Relaxed structures: Fm-3m Mg2Si(111) on I4/mmm Ca4P2O(101)

4 cells of Mg2Si(111) on 2 of Ca4P2O(101), with [10-1] along [010]; the film is strained by +1.1% and +0.3% in the plane and −0.2% along its normal. The learned potential PET-MAD placed the film on the substrate, for up to three pairs of terminations. DFT then relaxed up to 6 Å on each side of the interface, with the rest of the substrate held and the rest of the film rigid, and the same atoms of each slab alone.

The interface (40 Ca, 56 Mg, 10 O, 20 P and 28 Si atoms), relaxed in r2SCAN+rVV10:
154
Lattice="4.4829 0 0 0 15.6634 0 0 0 60.48" pbc="T T F"
Ca 2.236 6.265 7.597
Ca 4.477 14.097 7.597
O 4.477 6.832 7.697
O 2.235 14.664 7.697
Ca 2.235 0.966 8.815
Ca 4.476 8.798 8.815
P 2.241 3.794 9.301
P 4.482 11.626 9.301
Ca 4.482 5.582 9.651
Ca 2.24 13.414 9.651
P 2.236 7.744 10.361
P 4.478 15.576 10.361
Ca 0.001 2.685 11.228
Ca 2.242 10.517 11.228
O 0 5.188 11.904
Ca 2.241 5.179 11.904
Ca 0 13.011 11.904
O 2.241 13.019 11.904
Ca 0 7.624 12.635
Ca 2.241 15.455 12.635
P 2.241 2.535 13.454
P 0 10.367 13.454
Ca 0 4.491 14.039
Ca 2.241 12.322 14.039
P 2.241 6.446 14.623
P 0 14.278 14.623
Ca 0 1.358 15.442
Ca 2.241 9.189 15.442
O 0 3.849 16.186
Ca 2.241 3.849 16.186
Ca 0 11.681 16.186
O 2.241 11.681 16.186
Ca 0 6.341 16.93
Ca 2.241 14.172 16.93
P 2.241 1.252 17.75
P 0 9.084 17.75
Ca 0 3.208 18.334
Ca 2.241 11.039 18.334
P 2.241 5.163 18.918
P 0 12.995 18.918
Ca 0 0.075 19.737
Ca 2.241 7.906 19.737
O 0 2.566 20.482
Ca 2.241 2.566 20.482
Ca 0 10.398 20.482
O 2.241 10.398 20.482
Ca 0 5.058 21.226
Ca 2.241 12.889 21.226
P 0 7.801 22.045
P 2.241 15.632 22.045
Ca 0 1.924 22.629
Ca 2.241 9.756 22.629
P 2.267 3.933 23.149
P 4.459 11.767 23.149
Ca 2.223 6.72 24.029
Ca 0.024 14.552 24.027
O 0.026 1.221 24.778
Ca 2.269 1.265 24.771
O 2.217 9.059 24.779
Ca 4.457 9.096 24.77
Ca 0.129 3.845 25.342
Ca 2.116 11.675 25.343
P 0.281 6.616 26.445
P 1.965 14.45 26.458
Ca 0.023 0.938 27.119
P 2.39 2.826 27.063
Ca 2.217 8.773 27.122
P 4.339 10.656 27.062
Ca 2.578 5.416 27.796
Ca 4.152 13.243 27.802
Mg 3.229 2.885 29.473
Mg 3.52 10.713 29.476
Mg 0.689 6.976 29.588
Mg 1.58 14.812 29.555
Si 3.716 0.335 30.297
Si 3.032 8.167 30.301
Si 0.955 4.355 30.365
Si 1.31 12.19 30.362
Mg 1.176 1.781 31.33
Mg 1.094 9.62 31.334
Mg 3.168 5.577 31.357
Mg 3.578 13.414 31.353
Mg 3.44 0.39 33.094
Mg 1.04 4.364 33.125
Mg 3.311 8.221 33.095
Mg 1.225 12.199 33.123
Si 1.173 1.726 34.022
Si 1.094 9.558 34.023
Si 3.326 5.646 34.067
Si 3.423 13.478 34.066
Mg 3.375 3.038 34.957
Mg 1.133 6.953 34.957
Mg 3.375 10.869 34.957
Mg 1.133 14.785 34.957
Mg 1.133 1.732 36.779
Mg 3.375 5.648 36.779
Mg 1.133 9.564 36.779
Mg 3.375 13.48 36.779
Si 3.375 3.038 37.689
Si 1.133 6.953 37.689
Si 3.375 10.869 37.689
Si 1.133 14.785 37.689
Mg 3.375 0.427 38.6
Mg 1.133 4.343 38.6
Mg 3.375 8.259 38.6
Mg 1.133 12.175 38.6
Mg 3.375 3.038 40.421
Mg 1.133 6.953 40.421
Mg 3.375 10.869 40.421
Mg 1.133 14.785 40.421
Si 3.375 0.427 41.332
Si 1.133 4.343 41.332
Si 3.375 8.259 41.332
Si 1.133 12.175 41.332
Mg 1.133 1.732 42.243
Mg 3.375 5.648 42.243
Mg 1.133 9.564 42.243
Mg 3.375 13.48 42.243
Mg 3.375 0.427 44.064
Mg 1.133 4.343 44.064
Mg 3.375 8.259 44.064
Mg 1.133 12.175 44.064
Si 1.133 1.732 44.975
Si 3.375 5.648 44.975
Si 1.133 9.564 44.975
Si 3.375 13.48 44.975
Mg 3.375 3.038 45.886
Mg 1.133 6.953 45.886
Mg 3.375 10.869 45.886
Mg 1.133 14.785 45.886
Mg 1.133 1.732 47.707
Mg 3.375 5.648 47.707
Mg 1.133 9.564 47.707
Mg 3.375 13.48 47.707
Si 3.374 3.039 48.598
Si 1.133 6.955 48.598
Si 3.374 10.871 48.598
Si 1.133 14.787 48.598
Mg 3.374 0.429 49.525
Mg 1.133 4.345 49.525
Mg 3.374 8.261 49.525
Mg 1.133 12.176 49.525
Mg 3.376 3.034 51.304
Mg 1.135 6.95 51.304
Mg 3.376 10.865 51.304
Mg 1.135 14.781 51.304
Si 3.375 0.422 52.292
Si 1.133 4.338 52.292
Si 3.375 8.254 52.292
Si 1.133 12.169 52.292
Mg 1.131 1.727 52.948
Mg 3.373 5.643 52.948
Mg 1.131 9.559 52.948
Mg 3.373 13.475 52.948

The strained slab of Fm-3m Mg2Si(111) alone (56 Mg and 28 Si atoms), relaxed in r2SCAN+rVV10:
84
Lattice="4.4829 0 0 0 15.6634 0 0 0 38.4" pbc="T T F"
Mg 3.375 3.034 7.555
Mg 1.133 6.949 7.555
Mg 3.375 10.865 7.555
Mg 1.133 14.781 7.555
Si 3.375 0.424 8.221
Si 1.133 4.34 8.221
Si 3.375 8.255 8.221
Si 1.133 12.171 8.221
Mg 1.133 1.727 9.203
Mg 3.375 5.643 9.204
Mg 1.133 9.558 9.203
Mg 3.375 13.475 9.203
Mg 3.375 0.419 11
Mg 1.134 4.334 11
Mg 3.375 8.25 11
Mg 1.134 12.166 11
Si 1.134 1.725 11.921
Si 3.375 5.641 11.921
Si 1.134 9.557 11.921
Si 3.375 13.473 11.921
Mg 3.375 3.032 12.832
Mg 1.134 6.948 12.832
Mg 3.375 10.864 12.832
Mg 1.134 14.779 12.832
Mg 1.134 1.727 14.653
Mg 3.375 5.642 14.653
Mg 1.134 9.558 14.653
Mg 3.375 13.474 14.653
Si 3.375 3.032 15.564
Si 1.134 6.948 15.564
Si 3.375 10.864 15.564
Si 1.134 14.779 15.564
Mg 3.375 0.421 16.474
Mg 1.134 4.337 16.474
Mg 3.375 8.253 16.474
Mg 1.134 12.169 16.474
Mg 3.375 3.032 18.296
Mg 1.134 6.948 18.296
Mg 3.375 10.864 18.296
Mg 1.134 14.779 18.296
Si 3.375 0.421 19.207
Si 1.134 4.337 19.207
Si 3.375 8.253 19.207
Si 1.134 12.169 19.207
Mg 1.134 1.727 20.117
Mg 3.375 5.642 20.117
Mg 1.134 9.558 20.117
Mg 3.375 13.474 20.117
Mg 3.375 0.421 21.939
Mg 1.134 4.337 21.939
Mg 3.375 8.253 21.939
Mg 1.134 12.169 21.939
Si 1.134 1.727 22.85
Si 3.375 5.642 22.85
Si 1.134 9.558 22.85
Si 3.375 13.474 22.85
Mg 3.375 3.032 23.76
Mg 1.134 6.948 23.76
Mg 3.375 10.864 23.76
Mg 1.134 14.779 23.76
Mg 1.134 1.727 25.582
Mg 3.375 5.642 25.582
Mg 1.134 9.558 25.582
Mg 3.375 13.474 25.582
Si 3.375 3.033 26.473
Si 1.133 6.949 26.473
Si 3.375 10.865 26.473
Si 1.133 14.781 26.473
Mg 3.375 0.423 27.4
Mg 1.133 4.339 27.4
Mg 3.375 8.255 27.4
Mg 1.133 12.171 27.4
Mg 3.377 3.028 29.179
Mg 1.135 6.944 29.179
Mg 3.377 10.86 29.179
Mg 1.135 14.775 29.179
Si 3.375 0.416 30.166
Si 1.134 4.332 30.166
Si 3.375 8.248 30.166
Si 1.134 12.164 30.166
Mg 1.132 1.722 30.822
Mg 3.373 5.637 30.822
Mg 1.132 9.553 30.822
Mg 3.373 13.469 30.822

The interface (40 Ca, 56 Mg, 10 O, 20 P and 28 Si atoms), relaxed in r2SCAN+rVV10:
154
Lattice="4.4829 0 0 0 15.6634 0 0 0 60.48" pbc="T T F"
Ca 2.23 1.046 7.789
Ca 4.471 8.878 7.789
P 2.242 3.622 8.333
P 0.001 11.453 8.333
Ca 0.001 5.394 8.376
Ca 2.243 13.226 8.376
P 2.23 7.646 9.092
P 4.471 15.477 9.092
Ca 4.481 2.58 10.17
Ca 2.24 10.412 10.17
Ca 2.242 5.111 10.722
O 0 5.163 10.698
Ca 0 12.942 10.722
O 2.241 12.995 10.698
Ca 0.002 7.52 11.448
Ca 2.243 15.351 11.448
P 2.24 2.47 12.356
P 4.481 10.302 12.356
Ca 0 4.491 12.87
Ca 2.241 12.322 12.87
P 2.241 6.446 13.454
P 0 14.278 13.454
Ca 0 1.358 14.274
Ca 2.241 9.189 14.274
O 0 3.849 15.018
Ca 2.241 3.849 15.018
Ca 0 11.681 15.018
O 2.241 11.681 15.018
Ca 0 6.341 15.762
Ca 2.241 14.172 15.762
P 2.241 1.252 16.581
P 0 9.084 16.581
Ca 0 3.208 17.166
Ca 2.241 11.039 17.166
P 2.241 5.163 17.75
P 0 12.995 17.75
Ca 0 0.075 18.569
Ca 2.241 7.906 18.569
O 0 2.566 19.313
Ca 2.241 2.566 19.313
Ca 0 10.398 19.313
O 2.241 10.398 19.313
Ca 0 5.058 20.058
Ca 2.241 12.889 20.058
P 0 7.801 20.877
P 2.241 15.632 20.877
Ca 0 1.924 21.461
Ca 2.241 9.756 21.461
P 2.241 3.88 22.045
P 0 11.712 22.045
Ca 2.349 6.667 22.868
Ca 4.373 14.498 22.868
Ca 2.107 1.261 23.633
O 4.346 1.323 23.637
Ca 0.132 9.093 23.634
O 2.376 9.155 23.638
Ca 0.058 3.795 24.172
Ca 2.182 11.626 24.174
P 0.245 6.519 25.052
P 1.993 14.351 25.052
Ca 4.122 0.832 25.881
Ca 2.597 8.663 25.881
P 1.821 2.623 26.343
P 0.414 10.454 26.343
Ca 2.52 5.353 26.698
Ca 4.201 13.185 26.699
O 2.715 7.305 27.709
O 4.003 15.138 27.709
Ca 1.773 0.014 27.872
Ca 0.462 7.845 27.872
Mg 1.123 3.028 28.956
Mg 1.109 10.859 28.956
Mg 2.961 6.89 29.652
Mg 3.755 14.722 29.652
Si 0.817 5.542 30.094
Si 1.415 13.373 30.093
Si 3.446 1.709 30.164
Si 3.268 9.541 30.163
Mg 3.214 4.19 31.11
Mg 3.499 12.021 31.109
Mg 1.269 0.558 31.182
Mg 0.961 8.389 31.182
Mg 1.039 5.605 32.878
Mg 1.19 13.437 32.878
Mg 3.42 1.716 32.951
Mg 3.292 9.548 32.951
Si 1.147 0.384 33.856
Si 3.313 4.324 33.853
Si 1.082 8.216 33.856
Si 3.399 12.155 33.853
Mg 1.115 3.005 34.764
Mg 3.356 6.921 34.764
Mg 1.115 10.837 34.764
Mg 3.356 14.753 34.764
Mg 1.115 0.395 36.585
Mg 3.356 4.311 36.585
Mg 1.115 8.226 36.585
Mg 3.356 12.142 36.585
Si 1.115 3.005 37.496
Si 3.356 6.921 37.496
Si 1.115 10.837 37.496
Si 3.356 14.753 37.496
Mg 3.356 1.7 38.407
Mg 1.115 5.616 38.407
Mg 3.356 9.532 38.407
Mg 1.115 13.447 38.407
Mg 1.115 3.005 40.228
Mg 3.356 6.921 40.228
Mg 1.115 10.837 40.228
Mg 3.356 14.753 40.228
Si 3.356 1.7 41.139
Si 1.115 5.616 41.139
Si 3.356 9.532 41.139
Si 1.115 13.447 41.139
Mg 1.115 0.395 42.05
Mg 3.356 4.311 42.05
Mg 1.115 8.226 42.05
Mg 3.356 12.142 42.05
Mg 3.356 1.7 43.871
Mg 1.115 5.616 43.871
Mg 3.356 9.532 43.871
Mg 1.115 13.447 43.871
Si 1.115 0.395 44.782
Si 3.356 4.311 44.782
Si 1.115 8.226 44.782
Si 3.356 12.142 44.782
Mg 1.115 3.005 45.693
Mg 3.356 6.921 45.693
Mg 1.115 10.837 45.693
Mg 3.356 14.753 45.693
Mg 1.115 0.395 47.514
Mg 3.356 4.311 47.514
Mg 1.115 8.226 47.514
Mg 3.356 12.142 47.514
Si 1.115 3.003 48.405
Si 3.356 6.919 48.405
Si 1.115 10.835 48.405
Si 3.356 14.751 48.405
Mg 3.356 1.698 49.332
Mg 1.114 5.614 49.332
Mg 3.356 9.53 49.332
Mg 1.114 13.446 49.332
Mg 1.116 3.009 51.111
Mg 3.358 6.925 51.111
Mg 1.116 10.841 51.111
Mg 3.358 14.757 51.111
Si 3.356 1.705 52.098
Si 1.115 5.621 52.098
Si 3.356 9.537 52.098
Si 1.115 13.453 52.098
Mg 1.113 0.4 52.754
Mg 3.354 4.316 52.754
Mg 1.113 8.232 52.754
Mg 3.354 12.147 52.754
